Relaxed structures from a DFT study of Zr(NMe2)4 adsorbed on bare Ni(111)

They can include metastable forms and reference structures, such as a clean host or a free molecule. Learned potentials proposed many of the starting structures, and made any amorphous part.

A slab (C8H24N4Ni64Zr, net moment 48.9 μB), relaxed in r2SCAN+rVV10 with the first 32 atoms held:
101
Lattice="9.8011 0 0 -4.9006 8.488 0 0 0 30" pbc="T T F"
Ni 0 1.415 5
Ni 2.45 1.415 5
Ni 4.901 1.415 5
Ni 7.351 1.415 5
Ni -1.225 3.537 5
Ni 1.225 3.537 5
Ni 3.675 3.537 5
Ni 6.126 3.537 5
Ni -2.45 5.659 5
Ni 0 5.659 5
Ni 2.45 5.659 5
Ni 4.901 5.659 5
Ni -3.675 7.781 5
Ni -1.225 7.781 5
Ni 1.225 7.781 5
Ni 3.675 7.781 5
Ni 1.225 0.707 7.001
Ni 3.675 0.707 7.001
Ni 6.126 0.707 7.001
Ni 8.576 0.707 7.001
Ni 0 2.829 7.001
Ni 2.45 2.829 7.001
Ni 4.901 2.829 7.001
Ni 7.351 2.829 7.001
Ni -1.225 4.951 7.001
Ni 1.225 4.951 7.001
Ni 3.675 4.951 7.001
Ni 6.126 4.951 7.001
Ni -2.45 7.073 7.001
Ni 0 7.073 7.001
Ni 2.45 7.073 7.001
Ni 4.901 7.073 7.001
Ni 0.014 0.016 9.026
Ni -1.208 2.099 8.979
Ni 1.213 2.111 9.018
Ni 3.688 2.117 8.98
Ni 6.15 2.136 9.018
Ni 0.025 4.249 8.985
Ni 2.464 4.232 8.974
Ni 4.933 4.226 9.024
Ni 7.348 4.241 8.979
Ni -1.199 6.339 9.016
Ni 1.218 6.345 9.025
Ni -3.662 6.362 8.973
Ni 3.688 6.359 8.983
Ni -2.44 8.48 8.981
Ni 0.016 8.479 8.981
Ni 2.46 8.478 8.973
Ni -1.211 3.524 10.842
Ni 7.367 1.379 10.938
Ni 1.264 3.527 10.942
Ni -2.441 5.667 10.937
Ni 2.48 1.401 10.959
Ni 4.913 1.396 10.959
Ni 3.7 3.518 10.957
Ni 2.487 5.646 10.959
Ni 4.914 5.66 10.96
Ni -3.652 7.775 10.956
Ni -1.204 7.779 10.962
Ni 1.238 7.772 10.955
Ni 3.689 7.755 10.961
Ni 6.194 3.529 11.243
Ni -0.006 1.432 11.257
Ni -0.002 5.614 11.254
H 6.022 1.472 13.332
N -0.083 1.572 13.289
Zr -1.166 3.524 13.349
N 6.39 3.553 13.266
N -0.028 5.444 13.282
H 6.204 5.66 13.325
H 1.876 6.365 13.42
H 1.731 0.496 13.467
H 7.867 0.567 13.523
H 1.915 2.251 13.489
H 1.913 4.602 13.456
H -1.781 6.604 13.544
H 4.608 2.473 13.639
H 4.697 4.788 13.576
H -0.278 7.507 13.709
H 4.377 8.015 13.654
C 1.274 1.43 13.829
C 5.688 2.39 13.826
C 5.773 4.775 13.804
C 1.347 5.476 13.797
C 8.891 0.527 13.905
C -0.76 6.542 13.928
H 1.269 1.399 14.926
H 5.847 2.283 14.905
H 5.898 4.867 14.889
H 1.365 5.518 14.894
H 8.871 0.637 15
H -0.794 6.4 15.018
H 0.771 3.475 15.284
N -1.342 3.53 15.452
C -0.017 3.501 16.041
H 6.476 3.575 16.175
C 7.502 3.567 16.531
H 0.126 2.617 16.683
H 0.171 4.39 16.665
H 7.615 2.696 17.198
H -2.16 4.463 17.157

A slab (C8H24N4Ni64Zr, net moment 49.1 μB), relaxed in r2SCAN+rVV10 with the first 32 atoms held:
101
Lattice="9.8011 0 0 -4.9006 8.488 0 0 0 30" pbc="T T F"
Ni 0 1.415 5
Ni 2.45 1.415 5
Ni 4.901 1.415 5
Ni 7.351 1.415 5
Ni -1.225 3.537 5
Ni 1.225 3.537 5
Ni 3.675 3.537 5
Ni 6.126 3.537 5
Ni -2.45 5.659 5
Ni 0 5.659 5
Ni 2.45 5.659 5
Ni 4.901 5.659 5
Ni -3.675 7.781 5
Ni -1.225 7.781 5
Ni 1.225 7.781 5
Ni 3.675 7.781 5
Ni 1.225 0.707 7.001
Ni 3.675 0.707 7.001
Ni 6.126 0.707 7.001
Ni 8.576 0.707 7.001
Ni 0 2.829 7.001
Ni 2.45 2.829 7.001
Ni 4.901 2.829 7.001
Ni 7.351 2.829 7.001
Ni -1.225 4.951 7.001
Ni 1.225 4.951 7.001
Ni 3.675 4.951 7.001
Ni 6.126 4.951 7.001
Ni -2.45 7.073 7.001
Ni 0 7.073 7.001
Ni 2.45 7.073 7.001
Ni 4.901 7.073 7.001
Ni -1.209 2.12 8.981
Ni 1.239 2.122 8.972
Ni 3.686 2.136 9.019
Ni 6.133 2.117 8.983
Ni -2.437 4.239 8.981
Ni 2.473 4.231 9.006
Ni 4.894 4.228 9.016
Ni 0.022 4.254 9.01
Ni -1.192 6.348 9.012
Ni 1.226 6.342 9.01
Ni -3.662 6.354 8.986
Ni 3.682 6.353 8.971
Ni -4.891 8.482 8.991
Ni -2.432 8.483 8.99
Ni 0.011 8.479 8.986
Ni 2.46 8.473 8.983
Ni 1.244 3.514 10.944
Ni 2.476 5.655 10.94
Ni 4.924 5.671 10.95
Ni 0.018 1.402 10.968
Ni 2.449 1.391 10.958
Ni 4.934 1.399 10.962
Ni 7.377 1.398 10.968
Ni -1.208 3.506 10.951
Ni 6.157 3.515 10.957
Ni -2.449 5.649 10.957
Ni -3.659 7.773 10.971
Ni -1.216 7.781 10.964
Ni 1.263 7.778 10.958
Ni 3.695 7.772 10.969
Ni 3.689 3.536 11.229
Ni 0.023 5.639 11.216
N 3.861 3.445 13.202
N -0.151 5.73 13.191
H -1.072 7.65 13.221
H 4.762 1.518 13.253
H -2.268 5.575 13.336
H 4.07 7.04 13.334
H 2.981 1.529 13.402
H -0.314 2.129 13.372
H 5.978 3.577 13.356
H -1.396 4.025 13.359
Zr 1.861 4.599 13.416
H 5.125 5.135 13.375
H 0.708 7.654 13.395
C 3.894 2.066 13.677
C 5.065 4.097 13.707
C -1.35 5.065 13.69
C -0.204 7.111 13.658
C 3.623 7.147 14.329
H 0.596 1.061 14.446
C 0.121 2.054 14.375
H 3.161 8.147 14.367
N 1.076 3.11 14.612
N 2.652 6.109 14.58
H 4.006 2.031 14.771
H 5.081 4.085 14.809
H -1.372 5.076 14.792
H -0.333 7.151 14.751
H -0.704 2.075 15.106
H 4.439 7.132 15.07
C 1.667 2.972 15.93
C 2.051 6.287 15.889
H 1.209 5.604 16.04
H 1.666 7.31 16.009
H 2.058 1.955 16.082
H 2.504 3.664 16.069
H 0.937 3.164 16.732
H 2.774 6.113 16.702

A slab (C8H24N4Ni64Zr, net moment 38.6 μB), relaxed in rev-vdW-DF2 with the first 32 atoms held:
101
Lattice="9.8913 0 0 -4.9457 8.5661 0 0 0 30.276" pbc="T T F"
Ni 0 1.428 5.046
Ni 2.472 1.428 5.046
Ni 4.946 1.428 5.046
Ni 7.419 1.428 5.046
Ni -1.236 3.57 5.046
Ni 1.236 3.57 5.046
Ni 3.709 3.57 5.046
Ni 6.182 3.57 5.046
Ni -2.473 5.711 5.046
Ni 0 5.711 5.046
Ni 2.473 5.711 5.046
Ni 4.946 5.711 5.046
Ni -3.709 7.853 5.046
Ni -1.236 7.853 5.046
Ni 1.236 7.853 5.046
Ni 3.709 7.853 5.046
Ni 1.236 0.714 7.065
Ni 3.709 0.714 7.065
Ni 6.182 0.714 7.065
Ni 8.655 0.714 7.065
Ni 0 2.855 7.065
Ni 2.472 2.855 7.065
Ni 4.946 2.855 7.065
Ni 7.419 2.855 7.065
Ni -1.236 4.997 7.065
Ni 1.236 4.997 7.065
Ni 3.709 4.997 7.065
Ni 6.182 4.997 7.065
Ni -2.473 7.138 7.065
Ni 0 7.138 7.065
Ni 2.473 7.138 7.065
Ni 4.946 7.138 7.065
Ni 0.002 0.022 9.115
Ni -1.221 2.117 9.068
Ni 1.217 2.131 9.105
Ni 3.712 2.14 9.063
Ni 6.195 2.162 9.105
Ni 0.019 4.298 9.068
Ni 2.487 4.275 9.063
Ni 4.975 4.269 9.118
Ni 7.401 4.282 9.065
Ni -3.705 6.431 9.061
Ni -1.212 6.405 9.106
Ni 1.222 6.405 9.114
Ni 3.714 6.421 9.063
Ni -2.467 8.558 9.065
Ni 0.008 8.565 9.064
Ni 2.47 8.556 9.062
Ni -1.232 3.567 10.939
Ni 2.486 1.422 11.049
Ni 4.945 1.421 11.049
Ni 7.422 1.4 11.042
Ni 1.256 3.572 11.046
Ni -2.485 5.721 11.039
Ni 3.72 3.559 11.061
Ni 2.493 5.701 11.054
Ni 4.947 5.722 11.054
Ni 1.231 7.846 11.059
Ni 3.703 7.838 11.056
Ni -3.703 7.857 11.06
Ni -1.233 7.858 11.056
Ni -0.023 1.456 11.367
Ni 6.243 3.564 11.368
Ni -0.023 5.675 11.367
N -0.104 1.609 13.378
N 6.435 3.569 13.398
N -0.097 5.504 13.377
H 6.163 1.459 13.497
Zr -1.21 3.558 13.45
H 6.181 5.683 13.477
H 7.976 0.51 13.602
H 1.773 0.618 13.559
H 1.867 2.392 13.609
H 1.866 4.698 13.603
H 1.79 6.472 13.573
H -1.893 6.627 13.601
H 4.674 2.404 13.668
H 4.685 4.752 13.664
H -0.408 7.569 13.813
H 4.502 8.111 13.797
C 1.262 1.529 13.931
C 5.747 2.378 13.938
C 5.76 4.772 13.929
C 1.269 5.563 13.934
C 8.998 0.534 14.01
C -0.874 6.585 14.014
H 1.24 1.477 15.035
H 5.826 2.315 15.039
H 5.843 4.845 15.029
H 1.244 5.602 15.038
H 8.952 0.683 15.108
H -0.927 6.427 15.11
H 0.891 3.536 15.546
N -1.242 3.559 15.579
H 6.619 3.586 16.205
C 0.05 3.542 16.251
C 7.633 3.57 16.613
H 0.158 2.647 16.899
H 0.177 4.429 16.907
H 7.714 2.675 17.267
H -2.151 4.456 17.274

A slab (C8H24N4Ni64Zr, net moment 38.9 μB), relaxed in vdW-DF2 with the first 32 atoms held:
101
Lattice="10.2343 0 0 -5.1172 8.8632 0 0 0 31.326" pbc="T T F"
Ni 0 1.478 5.221
Ni 2.558 1.478 5.221
Ni 5.118 1.478 5.221
Ni 7.676 1.478 5.221
Ni -1.279 3.693 5.221
Ni 1.279 3.693 5.221
Ni 3.837 3.693 5.221
Ni 6.397 3.693 5.221
Ni -2.558 5.909 5.221
Ni 0 5.909 5.221
Ni 2.558 5.909 5.221
Ni 5.118 5.909 5.221
Ni -3.837 8.125 5.221
Ni -1.279 8.125 5.221
Ni 1.279 8.125 5.221
Ni 3.837 8.125 5.221
Ni 1.279 0.738 7.31
Ni 3.837 0.738 7.31
Ni 6.397 0.738 7.31
Ni 8.955 0.738 7.31
Ni 0 2.954 7.31
Ni 2.558 2.954 7.31
Ni 5.118 2.954 7.31
Ni 7.676 2.954 7.31
Ni -1.279 5.17 7.31
Ni 1.279 5.17 7.31
Ni 3.837 5.17 7.31
Ni 6.397 5.17 7.31
Ni -2.558 7.386 7.31
Ni 0 7.386 7.31
Ni 2.558 7.386 7.31
Ni 5.118 7.386 7.31
Ni -0.004 0.031 9.434
Ni 5.121 0 9.373
Ni -1.267 2.201 9.396
Ni 1.25 2.207 9.421
Ni 3.836 2.219 9.372
Ni 6.406 2.244 9.421
Ni 0.009 4.449 9.393
Ni 2.566 4.427 9.372
Ni 5.148 4.418 9.437
Ni 7.659 4.428 9.394
Ni -1.256 6.628 9.424
Ni 1.255 6.628 9.433
Ni 3.838 6.647 9.369
Ni -3.838 6.656 9.369
Ni -2.56 8.858 9.374
Ni 2.552 8.857 9.37
Ni 2.564 1.477 11.423
Ni 5.106 1.478 11.425
Ni 7.664 1.451 11.414
Ni -1.275 3.698 11.367
Ni 1.298 3.702 11.418
Ni 3.848 3.688 11.441
Ni -2.583 5.931 11.412
Ni 2.573 5.904 11.427
Ni 5.109 5.927 11.428
Ni -3.843 8.142 11.439
Ni -1.285 8.14 11.432
Ni 1.261 8.119 11.438
Ni 3.823 8.114 11.431
Ni -0.043 1.52 11.837
Ni 6.468 3.693 11.837
Ni -0.041 5.874 11.838
N -0.161 1.718 13.935
N -0.144 5.666 13.934
Zr -1.278 3.696 14.029
N 6.697 3.706 13.991
H 6.42 1.59 14.12
H 6.462 5.829 14.106
H 8.27 0.586 14.161
H 1.728 0.737 14.15
H 1.819 2.497 14.185
H 4.931 2.523 14.235
H 1.823 4.85 14.177
H 4.954 4.927 14.211
H 1.763 6.612 14.154
H -1.924 6.833 14.165
H -0.434 7.742 14.386
H 4.625 8.508 14.372
C 1.221 1.642 14.505
C 5.987 2.502 14.529
C 6.007 4.928 14.516
C 1.24 5.714 14.503
C 9.279 0.619 14.572
C -0.917 6.776 14.577
H 1.19 1.605 15.599
H 6.035 2.456 15.624
H 6.044 4.979 15.61
H 1.21 5.744 15.597
H 9.223 0.769 15.659
H -0.979 6.619 15.664
N -1.221 3.698 16.192
H 0.918 3.672 16.232
H 6.965 3.728 16.78
C 0.069 3.684 16.91
C 7.957 3.719 17.215
H 0.151 2.799 17.561
H 0.172 4.569 17.557
H 8.025 2.838 17.873
H -2.187 4.608 17.86
